Relaxed structures: P4/mbm RbAlF4(100) on I41/amd LuVO4(110)

2 cells of RbAlF4(100) on 2 of LuVO4(110), with [001] along [001]; the film is strained by −0.6% and −3.2% in the plane and +1.4% along its normal. The learned potential PET-MAD placed the film on the substrate, for up to three pairs of terminations. DFT then relaxed up to 6 Å on each side of the interface, with the rest of the substrate held and the rest of the film rigid, and the same atoms of each slab alone.

The interface (16 Al, 64 F, 16 Lu, 64 O, 16 Rb and 16 V atoms), relaxed in r2SCAN+rVV10:
192
Lattice="3.3047 5.2397 0 -8.3078 5.2397 0 0 0 53.76" pbc="T T F"
O -1.18 4.079 6.847
O -3.682 9.319 6.847
O -1.312 1.158 6.851
O -3.814 6.398 6.851
V -1.25 2.621 7.704
V -3.752 7.861 7.704
Lu -5.406 5.241 7.961
Lu 0.4 5.241 7.961
O -2.674 2.278 8.668
O 0.166 2.966 8.678
O -5.176 7.518 8.668
O -2.335 8.206 8.678
O -3.885 4.825 9.428
O 1.921 4.825 9.428
O -6.927 5.659 9.422
O -1.12 5.659 9.422
Lu -4.154 2.621 10.276
Lu 1.653 2.621 10.276
V -8.306 5.239 10.333
V -2.5 5.239 10.333
O -2.297 3.83 11.248
O -4.799 9.069 11.248
O -0.198 1.403 11.256
O -2.699 6.643 11.256
O -5.201 3.83 11.874
O 0.605 3.83 11.874
O -5.606 6.646 11.869
O 0.2 6.646 11.869
Lu -1.251 2.62 12.803
V -5.405 5.24 12.803
V 0.402 5.24 12.803
Lu -3.752 7.86 12.803
O -6.772 4.808 13.729
O -0.966 4.808 13.729
O -4.037 5.672 13.729
O 1.769 5.672 13.729
O 0.285 2.188 14.333
O -2.786 3.052 14.333
O -2.217 7.427 14.333
O -5.288 8.292 14.333
Lu 0 0 15.259
V -4.154 2.62 15.259
V 1.652 2.62 15.259
Lu -2.502 5.24 15.259
O -4.353 4.04 16.185
O 1.453 4.04 16.185
O -6.456 6.439 16.185
O -0.65 6.439 16.185
O -1.052 1.2 16.788
O -1.45 4.04 16.788
O -3.553 6.439 16.788
O -3.951 9.28 16.788
V -1.251 2.62 17.714
Lu -5.405 5.24 17.714
Lu 0.402 5.24 17.714
V -3.752 7.86 17.714
O -2.618 2.188 18.64
O 0.117 3.052 18.64
O -5.12 7.427 18.64
O -2.385 8.292 18.64
O -3.869 4.808 19.244
O 1.937 4.808 19.244
O -6.94 5.672 19.244
O -1.134 5.672 19.244
V 0 0 20.17
Lu -4.154 2.62 20.17
Lu 1.652 2.62 20.17
V -2.502 5.24 20.17
O -0.187 1.405 21.115
O -2.304 3.831 21.106
O -2.695 6.668 21.081
O -4.806 9.045 21.067
O -5.178 3.83 21.696
O -5.615 6.625 21.667
O 0.226 6.662 21.729
O 0.593 3.805 21.751
Lu -1.24 2.622 22.643
V -5.41 5.235 22.612
Lu -3.767 7.854 22.626
V 0.408 5.243 22.663
O -6.8 4.75 23.492
O -4.046 5.726 23.521
O -0.951 4.85 23.605
O 1.759 5.657 23.61
O -5.446 8.326 24.01
O -2.173 7.42 24.114
O -2.685 3.092 24.212
O 0.106 2.191 24.338
Lu -4.943 10.358 25.041
V 1.61 2.561 25.077
V -4.119 2.704 25.055
Lu -2.541 5.355 25.052
O -6.41 6.304 25.728
O -4.332 4.175 25.787
O -0.6 6.602 26.132
O 1.51 3.89 26.209
F -4.392 8.744 26.442
F -3.02 6.768 26.74
F -1.955 4.762 27.155
F -0.187 0.25 27.313
Al -5.68 9.009 27.742
Al -1.558 6.474 27.76
Rb -1.322 2.435 27.92
Rb -5.422 5.14 27.966
F -6.525 7.569 28.227
F -4.197 2.769 28.26
F -0.34 5.634 28.818
F -4.322 8.574 28.91
F 1.858 4.595 29.233
F -2.656 6.572 29.264
F -0.297 3.591 30.311
Al 0.524 5.138 30.362
Rb -7.499 6.239 30.428
F -4.781 6.352 30.42
Al -3.655 7.696 30.385
F -1.957 1.449 30.471
F -5.814 3.777 30.477
Rb -3.116 3.982 30.463
F -0.799 5.838 31.405
F -4.851 8.601 31.427
F 1.344 4.604 31.919
F -2.895 7.091 31.944
Rb -1.135 2.481 32.975
F -3.931 2.662 32.968
F -2.493 4.92 32.983
Rb -5.288 5.1 32.975
F -8.085 5.282 32.968
Al -1.561 6.412 32.975
F -6.647 7.54 32.983
Al -5.715 9.031 32.975
F -0.279 5.617 33.989
F -4.433 8.237 33.989
F 1.796 4.304 34.534
F -2.357 6.924 34.534
F -0.418 3.611 35.539
Rb -3.213 3.789 35.548
Al 0.515 5.102 35.548
F -4.572 6.231 35.539
Rb -7.367 6.409 35.548
Al -3.638 7.721 35.548
F -1.853 1.351 35.557
F -6.007 3.971 35.557
F -0.763 5.9 36.561
F -4.917 8.52 36.561
F 1.311 4.586 37.107
F -2.842 7.206 37.107
Rb -1.135 2.481 38.12
F -3.931 2.662 38.112
F -2.493 4.92 38.128
Rb -5.288 5.1 38.12
F -8.085 5.282 38.112
Al -1.561 6.412 38.12
F -6.647 7.54 38.128
Al -5.715 9.031 38.12
F -0.279 5.617 39.134
F -4.433 8.237 39.134
F 1.796 4.304 39.678
F -2.357 6.924 39.678
F -1.853 1.351 40.702
F -0.418 3.611 40.684
Rb -3.213 3.789 40.693
F -6.007 3.971 40.702
Al 0.515 5.102 40.693
F -4.572 6.231 40.684
Rb -7.367 6.409 40.693
Al -3.638 7.721 40.693
F -0.772 5.901 41.704
F -4.926 8.521 41.704
F 1.311 4.592 42.257
F -2.843 7.212 42.257
F -3.903 2.639 43.284
F -2.469 4.907 43.304
F -8.056 5.258 43.284
Al -1.57 6.416 43.262
F -6.623 7.527 43.304
Al -5.724 9.036 43.262
Rb -1.087 2.456 43.386
Rb -5.241 5.076 43.386
F -0.264 5.6 44.267
F -4.418 8.22 44.267
F 1.77 4.32 44.8
F -2.384 6.94 44.8
Al 0.469 5.148 45.808
Al -3.685 7.768 45.808
F -1.641 1.114 46.156
F -0.103 3.557 46.172
F -5.795 3.734 46.156
F -4.257 6.177 46.172
Rb -3.002 3.675 46.373
Rb -7.156 6.295 46.373
F -0.704 5.9 46.832
F -4.858 8.52 46.832

The strained slab of P4/mbm RbAlF4(100) alone (16 Al, 64 F and 16 Rb atoms), relaxed in r2SCAN+rVV10:
96
Lattice="3.3047 5.2397 0 -8.3078 5.2397 0 0 0 33.6" pbc="T T F"
F 1.59 4.973 6.872
F -2.54 7.612 6.878
F -2.086 5.118 7.01
F -6.235 7.728 7.016
Rb -0.828 2.521 7.235
Rb -4.988 5.137 7.287
F -3.539 2.442 7.797
F -7.716 5.078 7.788
Al -1.539 6.547 7.795
Al -5.701 9.166 7.793
F -0.459 5.421 8.801
F -4.603 8.057 8.798
F 1.669 4.07 9.293
F -2.478 6.699 9.292
F -1.844 1.205 10.169
F -5.994 3.831 10.174
Rb -3.184 3.715 10.287
Al 0.461 5.017 10.313
Rb -7.346 6.335 10.287
Al -3.69 7.642 10.312
F -0.456 3.521 10.426
F -4.611 6.146 10.412
F -0.751 5.895 11.336
F -4.904 8.516 11.335
F 1.318 4.572 11.874
F -2.838 7.19 11.873
Rb -1.139 2.455 12.897
F -3.936 2.637 12.889
F -2.498 4.895 12.905
Rb -5.293 5.075 12.897
F -8.09 5.256 12.889
Al -1.565 6.386 12.897
F -6.651 7.515 12.905
Al -5.719 9.006 12.897
F -0.283 5.591 13.911
F -4.437 8.211 13.911
F 1.792 4.279 14.455
F -2.362 6.899 14.455
F -1.858 1.326 15.479
F -0.422 3.586 15.461
Rb -3.218 3.764 15.47
F -6.011 3.946 15.479
Al 0.511 5.076 15.47
F -4.576 6.206 15.461
Rb -7.372 6.384 15.47
Al -3.643 7.696 15.47
F -0.768 5.875 16.483
F -4.921 8.495 16.483
F 1.307 4.561 17.029
F -2.847 7.181 17.029
Rb -1.139 2.455 18.042
F -3.936 2.637 18.034
F -2.498 4.895 18.049
Rb -5.293 5.075 18.042
F -8.09 5.256 18.034
Al -1.565 6.386 18.042
F -6.651 7.515 18.049
Al -5.719 9.006 18.042
F -0.283 5.591 19.055
F -4.437 8.211 19.055
F 1.792 4.279 19.6
F -2.362 6.899 19.6
F -1.858 1.326 20.624
F -0.422 3.586 20.606
Rb -3.218 3.764 20.615
F -6.011 3.946 20.624
Al 0.511 5.076 20.614
F -4.576 6.206 20.606
Rb -7.372 6.384 20.615
Al -3.643 7.696 20.614
F -0.776 5.876 21.626
F -4.93 8.496 21.626
F 1.306 4.567 22.178
F -2.848 7.187 22.178
F -3.907 2.613 23.206
F -2.473 4.881 23.226
F -8.061 5.233 23.206
Al -1.575 6.391 23.184
F -6.627 7.501 23.226
Al -5.729 9.01 23.184
Rb -1.092 2.431 23.307
Rb -5.246 5.051 23.307
F -0.268 5.575 24.189
F -4.422 8.195 24.189
F 1.766 4.294 24.722
F -2.388 6.914 24.722
Al 0.464 5.123 25.729
Al -3.689 7.743 25.729
F -1.646 1.088 26.078
F -0.107 3.532 26.094
F -5.8 3.708 26.078
F -4.261 6.152 26.094
Rb -3.006 3.65 26.294
Rb -7.16 6.27 26.294
F -0.709 5.875 26.753
F -4.863 8.494 26.753

The interface (16 Al, 64 F, 16 Lu, 64 O, 16 Rb and 16 V atoms), relaxed in r2SCAN+rVV10:
192
Lattice="3.3047 5.2397 0 -8.3078 5.2397 0 0 0 53.76" pbc="T T F"
O -1.312 1.158 6.634
O -1.18 4.079 6.629
O -3.814 6.398 6.634
O -3.682 9.319 6.629
V -1.25 2.621 7.486
V -3.752 7.861 7.486
Lu -5.406 5.241 7.744
Lu 0.4 5.241 7.744
O -2.674 2.278 8.451
O 0.166 2.966 8.461
O -5.176 7.518 8.451
O -2.335 8.206 8.461
O -3.885 4.825 9.21
O 1.921 4.825 9.21
O -6.927 5.659 9.205
O -1.12 5.659 9.205
Lu -4.154 2.621 10.059
Lu 1.653 2.621 10.059
V -8.306 5.239 10.116
V -2.5 5.239 10.116
O -0.198 1.403 11.039
O -2.297 3.83 11.031
O -2.699 6.643 11.039
O -4.799 9.069 11.031
O -5.201 3.83 11.656
O 0.605 3.83 11.656
O -5.606 6.646 11.652
O 0.2 6.646 11.652
Lu -1.251 2.62 12.586
V -5.405 5.24 12.586
V 0.402 5.24 12.586
Lu -3.752 7.86 12.586
O -6.772 4.808 13.512
O -0.966 4.808 13.512
O -4.037 5.672 13.512
O 1.769 5.672 13.512
O 0.285 2.188 14.115
O -2.786 3.052 14.115
O -2.217 7.427 14.115
O -5.288 8.292 14.115
Lu 0 0 15.041
V -4.154 2.62 15.041
V 1.652 2.62 15.041
Lu -2.502 5.24 15.041
O -4.353 4.04 15.967
O 1.453 4.04 15.967
O -6.456 6.439 15.967
O -0.65 6.439 15.967
O -1.052 1.2 16.571
O -1.45 4.04 16.571
O -3.553 6.439 16.571
O -3.951 9.28 16.571
V -1.251 2.62 17.497
Lu -5.405 5.24 17.497
Lu 0.402 5.24 17.497
V -3.752 7.86 17.497
O -2.618 2.188 18.423
O 0.117 3.052 18.423
O -5.12 7.427 18.423
O -2.385 8.292 18.423
O -3.869 4.808 19.026
O 1.937 4.808 19.026
O -6.94 5.672 19.026
O -1.134 5.672 19.026
V 0 0 19.952
Lu -4.154 2.62 19.952
Lu 1.652 2.62 19.952
V -2.502 5.24 19.952
O -0.186 1.406 20.897
O -2.303 3.831 20.888
O -2.694 6.668 20.864
O -4.806 9.046 20.851
O -5.176 3.834 21.479
O 0.594 3.807 21.534
O -5.615 6.628 21.452
O 0.227 6.664 21.511
Lu -1.238 2.623 22.425
V -5.407 5.238 22.396
V 0.409 5.245 22.445
Lu -3.764 7.858 22.41
O -6.797 4.754 23.275
O -4.044 5.733 23.305
O -0.95 4.852 23.387
O 1.76 5.659 23.393
O -5.44 8.329 23.802
O -2.163 7.423 23.891
O -2.68 3.096 23.992
O 0.112 2.189 24.117
V -4.111 2.705 24.837
Lu -2.537 5.364 24.835
Lu -4.944 10.364 24.822
V 1.613 2.558 24.863
O -6.411 6.302 25.518
O -4.328 4.177 25.566
O -0.59 6.597 25.907
O 1.498 3.875 26.003
F -4.393 8.761 26.232
F -2.995 6.808 26.519
F -1.98 4.782 26.94
F -0.217 0.264 27.081
Al -1.538 6.49 27.539
Al -5.676 9.02 27.528
Rb -1.192 2.515 27.715
Rb -5.389 5.143 27.751
F -4.142 2.767 28.042
F -6.498 7.568 28.024
F -0.352 5.609 28.604
F -4.309 8.61 28.699
F 1.86 4.597 29.018
F -2.641 6.606 29.042
F -0.273 3.595 30.13
Al 0.535 5.152 30.148
F -1.95 1.465 30.231
Rb -3.096 3.999 30.239
Rb -7.487 6.233 30.22
F -4.766 6.369 30.198
Al -3.641 7.715 30.168
F -5.798 3.794 30.265
F -0.788 5.85 31.19
F -4.841 8.612 31.213
F 1.362 4.63 31.706
F -2.886 7.1 31.727
Rb -1.134 2.478 32.76
F -3.931 2.659 32.752
F -2.492 4.918 32.767
Rb -5.288 5.098 32.76
F -8.085 5.279 32.752
Al -1.56 6.409 32.76
F -6.646 7.537 32.767
Al -5.714 9.028 32.76
F -0.278 5.614 33.773
F -4.432 8.234 33.773
F 1.797 4.302 34.318
F -2.357 6.921 34.318
F -1.852 1.348 35.342
F -0.417 3.608 35.324
Rb -3.213 3.787 35.333
F -6.006 3.968 35.342
Al 0.516 5.099 35.332
F -4.571 6.228 35.324
Rb -7.366 6.406 35.333
Al -3.638 7.719 35.332
F -0.762 5.897 36.346
F -4.916 8.517 36.346
F 1.312 4.584 36.891
F -2.842 7.203 36.891
Rb -1.134 2.478 37.905
F -3.931 2.659 37.897
F -2.492 4.918 37.912
Rb -5.288 5.098 37.905
F -8.085 5.279 37.897
Al -1.56 6.409 37.905
F -6.646 7.537 37.912
Al -5.714 9.028 37.905
F -0.278 5.614 38.918
F -4.432 8.234 38.918
F 1.797 4.302 39.463
F -2.357 6.921 39.463
F -1.852 1.348 40.487
F -0.417 3.608 40.469
Rb -3.213 3.787 40.478
F -6.006 3.968 40.487
Al 0.516 5.099 40.477
F -4.571 6.228 40.469
Rb -7.366 6.406 40.478
Al -3.638 7.719 40.477
F -0.774 5.894 41.486
F -4.928 8.514 41.486
F 1.315 4.588 42.041
F -2.839 7.208 42.041
Al -1.551 6.401 43.04
Al -5.705 9.021 43.04
F -3.95 2.663 43.083
F -2.515 4.938 43.1
F -8.104 5.283 43.083
F -6.668 7.558 43.1
Rb -1.178 2.509 43.174
Rb -5.332 5.129 43.174
F -0.26 5.589 44.051
F -4.414 8.209 44.051
F 1.776 4.31 44.606
F -2.377 6.93 44.606
Al 0.568 5.075 45.638
Al -3.586 7.694 45.638
F -2.355 1.503 45.868
F -0.767 4.005 45.877
F -6.509 4.123 45.868
F -4.92 6.625 45.877
Rb 0.615 1.387 46.265
Rb -3.539 4.007 46.265
F 1.414 4.55 47.048
F -2.74 7.169 47.048

The strained slab of P4/mbm RbAlF4(100) alone (16 Al, 64 F and 16 Rb atoms), relaxed in r2SCAN+rVV10:
96
Lattice="3.3047 5.2397 0 -8.3078 5.2397 0 0 0 33.6" pbc="T T F"
F 1.375 4.487 6.651
F -2.549 7.512 6.682
Rb -0.758 2.63 7.094
Rb -5.08 4.982 7.191
F -2.171 5.082 7.203
F -7.919 5.197 7.292
F -3.509 2.487 7.487
F -6.179 7.505 7.471
Al -1.495 6.592 7.693
Al -5.692 9.149 7.701
F -0.31 5.588 8.687
F -4.29 8.484 8.694
F 1.879 4.373 9.23
F -2.239 7.028 9.229
F -4.501 6.311 10.032
Rb -3.08 3.863 10.122
Rb -7.307 6.382 10.091
F -1.848 1.38 10.226
F -0.314 3.59 10.177
Al 0.535 5.13 10.226
Al -3.585 7.797 10.22
F -5.889 3.999 10.333
F -0.766 5.885 11.225
F -4.896 8.532 11.224
F 1.332 4.614 11.785
F -2.852 7.183 11.774
Rb -1.118 2.488 12.786
F -3.915 2.67 12.778
F -2.476 4.928 12.794
Rb -5.272 5.108 12.786
F -8.069 5.29 12.778
Al -1.544 6.419 12.786
F -6.63 7.548 12.794
Al -5.698 9.039 12.786
F -0.262 5.624 13.8
F -4.416 8.244 13.8
F 1.813 4.312 14.345
F -2.341 6.932 14.345
F -1.836 1.359 15.368
F -0.401 3.619 15.35
Rb -3.197 3.797 15.359
F -5.99 3.979 15.368
Al 0.532 5.109 15.359
F -4.555 6.239 15.35
Rb -7.35 6.417 15.359
Al -3.622 7.729 15.359
F -0.746 5.908 16.372
F -4.9 8.527 16.372
F 1.328 4.594 16.918
F -2.826 7.214 16.918
Rb -1.118 2.488 17.931
F -3.915 2.67 17.923
F -2.476 4.928 17.939
Rb -5.272 5.108 17.931
F -8.069 5.29 17.923
Al -1.544 6.419 17.931
F -6.63 7.548 17.939
Al -5.698 9.039 17.931
F -0.262 5.624 18.945
F -4.416 8.244 18.945
F 1.813 4.312 19.489
F -2.341 6.932 19.489
F -1.836 1.359 20.513
F -0.401 3.619 20.495
Rb -3.197 3.797 20.504
F -5.99 3.979 20.513
Al 0.532 5.109 20.504
F -4.555 6.239 20.495
Rb -7.35 6.417 20.504
Al -3.622 7.729 20.504
F -0.758 5.905 21.512
F -4.912 8.525 21.512
F 1.331 4.599 22.067
F -2.823 7.218 22.067
F -3.934 2.674 23.109
F -2.498 4.949 23.127
F -8.088 5.293 23.109
Al -1.535 6.412 23.066
F -6.652 7.569 23.127
Al -5.689 9.032 23.066
Rb -1.162 2.519 23.2
Rb -5.316 5.139 23.2
F -0.244 5.6 24.077
F -4.397 8.22 24.077
F 1.792 4.321 24.633
F -2.361 6.941 24.633
Al 0.584 5.085 25.664
Al -3.57 7.705 25.664
F -2.339 1.514 25.894
F -0.75 4.015 25.903
F -6.493 4.133 25.894
F -4.904 6.635 25.903
Rb 0.631 1.397 26.291
Rb -3.523 4.017 26.291
F 1.43 4.56 27.074
F -2.724 7.18 27.074
